Relaxed structures: K2BaMo2O8

In K2BaMo2O8, a fraction x of the Mo atoms was replaced by W. Every composition used one cell of 13 atoms with 2 of these sites, and the atoms and the lattice relaxed.

K2BaMo2O8 (R-3m), relaxed in HSE06 (our DFT code):
{"group": "R-3m", "cell": {"a": 6.081, "c": 21.4}, "sites": [["Ba", "3a", 0, 0, 0], ["K", "6c", 0, 0, 0.1953], ["Mo", "6c", 0, 0, 0.4026], ["O", "6c", 0, 0, 0.3211], ["O", "18h", 0.0163, 0.5082, 0.238]]}

K2BaMo2O8 (R-3m), relaxed in r2SCAN-L (VASP):
{"group": "R-3m", "cell": {"a": 5.987, "c": 21.392}, "sites": [["Ba", "3a", 0, 0, 0], ["K", "6c", 0, 0, 0.1965], ["Mo", "6c", 0, 0, 0.4042], ["O", "6c", 0, 0, 0.3212], ["O", "18h", 0.0084, 0.5042, 0.2358]]}

K2BaMo2O8 (R-3m), relaxed in HISS (our DFT code):
{"group": "R-3m", "cell": {"a": 6.05, "c": 21.26}, "sites": [["Ba", "3a", 0, 0, 0], ["K", "6c", 0, 0, 0.195], ["Mo", "6c", 0, 0, 0.4029], ["O", "6c", 0, 0, 0.3212], ["O", "18h", 0.0168, 0.5084, 0.2378]]}

K2BaMo2O8 (R-3m), relaxed in WC (SIESTA):
{"group": "R-3m", "cell": {"a": 5.929, "c": 21.358}, "sites": [["Ba", "3a", 0, 0, 0], ["K", "6c", 0, 0, 0.1975], ["Mo", "6c", 0, 0, 0.4046], ["O", "6c", 0, 0, 0.3214], ["O", "18h", 0.005, 0.5025, 0.2353]]}

K2BaMoWO8 (R3m), relaxed in PBEsol (our DFT code):
{"group": "R3m", "cell": {"a": 6.007, "c": 21.231}, "sites": [["Ba", "3a", 0, 0, 0.0001], ["K", "3a", 0, 0, 0.1954], ["K", "3a", 0, 0, 0.8045], ["Mo", "3a", 0, 0, 0.4032], ["O", "3a", 0, 0, 0.3201], ["O", "3a", 0, 0, 0.6804], ["O", "9b", 0.0079, 0.504, 0.2368], ["O", "9b", 0.1719, 0.3438, 0.0964], ["W", "3a", 0, 0, 0.5968]]}

K2BaMoWO8 (R3m), relaxed in r2SCAN (our DFT code):
{"group": "R3m", "cell": {"a": 6.022, "c": 21.385}, "sites": [["Ba", "3a", 0, 0, 0.9999], ["K", "3a", 0, 0, 0.1959], ["K", "3a", 0, 0, 0.8042], ["Mo", "3a", 0, 0, 0.5961], ["O", "3a", 0, 0, 0.321], ["O", "3a", 0, 0, 0.6786], ["O", "9b", 0.0119, 0.5059, 0.2363], ["O", "9b", 0.1715, 0.343, 0.0972], ["W", "3a", 0, 0, 0.404]]}

K2BaMoWO8 (R3m), relaxed in r2SCAN-L (VASP):
{"group": "R3m", "cell": {"a": 6.013, "c": 21.376}, "sites": [["Ba", "3a", 0, 0, 0.0002], ["K", "3a", 0, 0, 0.1959], ["K", "3a", 0, 0, 0.804], ["Mo", "3a", 0, 0, 0.4039], ["O", "3a", 0, 0, 0.3209], ["O", "3a", 0, 0, 0.6798], ["O", "9b", 0.0063, 0.5031, 0.2358], ["O", "9b", 0.1715, 0.343, 0.0973], ["W", "3a", 0, 0, 0.596]]}

K2BaMoWO8 (R3m), relaxed in HISS (our DFT code):
{"group": "R3m", "cell": {"a": 6.078, "c": 21.233}, "sites": [["Ba", "3a", 0, 0, 0.0001], ["K", "3a", 0, 0, 0.1943], ["K", "3a", 0, 0, 0.8055], ["Mo", "3a", 0, 0, 0.4026], ["O", "3a", 0, 0, 0.3208], ["O", "3a", 0, 0, 0.6799], ["O", "9b", 0.0149, 0.5074, 0.2379], ["O", "9b", 0.1758, 0.3516, 0.0953], ["W", "3a", 0, 0, 0.5973]]}

K2BaMoWO8 (R3m), relaxed in WC (SIESTA):
{"group": "R3m", "cell": {"a": 5.949, "c": 21.339}, "sites": [["Ba", "3a", 0, 0, 0.9999], ["K", "3a", 0, 0, 0.197], ["K", "3a", 0, 0, 0.8032], ["Mo", "3a", 0, 0, 0.5957], ["O", "3a", 0, 0, 0.3207], ["O", "3a", 0, 0, 0.6789], ["O", "9b", 0.0061, 0.5031, 0.2354], ["O", "9b", 0.1687, 0.3373, 0.098], ["W", "3a", 0, 0, 0.4044]]}

K2BaW2O8 (R-3m), unstable to distortion according to a learned potential, relaxed in PBEsol (our DFT code):
{"group": "R-3m", "cell": {"a": 6.031, "c": 21.207}, "sites": [["Ba", "3a", 0, 0, 0], ["K", "6c", 0, 0, 0.1949], ["O", "6c", 0, 0, 0.3193], ["O", "18h", 0.0092, 0.5046, 0.237], ["W", "6c", 0, 0, 0.403]]}

K2BaW2O8 (R-3m), unstable to distortion according to a learned potential, relaxed in r2SCAN (our DFT code):
{"group": "R-3m", "cell": {"a": 6.044, "c": 21.361}, "sites": [["Ba", "3a", 0, 0, 0], ["K", "6c", 0, 0, 0.1954], ["O", "6c", 0, 0, 0.3206], ["O", "18h", 0.0108, 0.5054, 0.2364], ["W", "6c", 0, 0, 0.4037]]}

K2BaW2O8 (R-3m), unstable to distortion according to a learned potential, relaxed in r2SCAN-L (VASP):
{"group": "R-3m", "cell": {"a": 6.038, "c": 21.358}, "sites": [["Ba", "3a", 0, 0, 0], ["K", "6c", 0, 0, 0.1955], ["O", "6c", 0, 0, 0.3199], ["O", "18h", 0.0075, 0.5038, 0.236], ["W", "6c", 0, 0, 0.4038]]}

K2BaW2O8 (R-3m), unstable to distortion according to a learned potential, relaxed in HISS (our DFT code):
{"group": "R-3m", "cell": {"a": 6.105, "c": 21.211}, "sites": [["Ba", "3a", 0, 0, 0], ["K", "6c", 0, 0, 0.1938], ["O", "6c", 0, 0, 0.3197], ["O", "18h", 0.0163, 0.5081, 0.2381], ["W", "6c", 0, 0, 0.4024]]}

K2BaW2O8 (R-3m), unstable to distortion according to a learned potential, relaxed in WC (SIESTA):
{"group": "R-3m", "cell": {"a": 5.968, "c": 21.312}, "sites": [["Ba", "3a", 0, 0, 0], ["K", "6c", 0, 0, 0.1964], ["O", "6c", 0, 0, 0.3203], ["O", "18h", 0.0051, 0.5025, 0.2355], ["W", "6c", 0, 0, 0.4041]]}
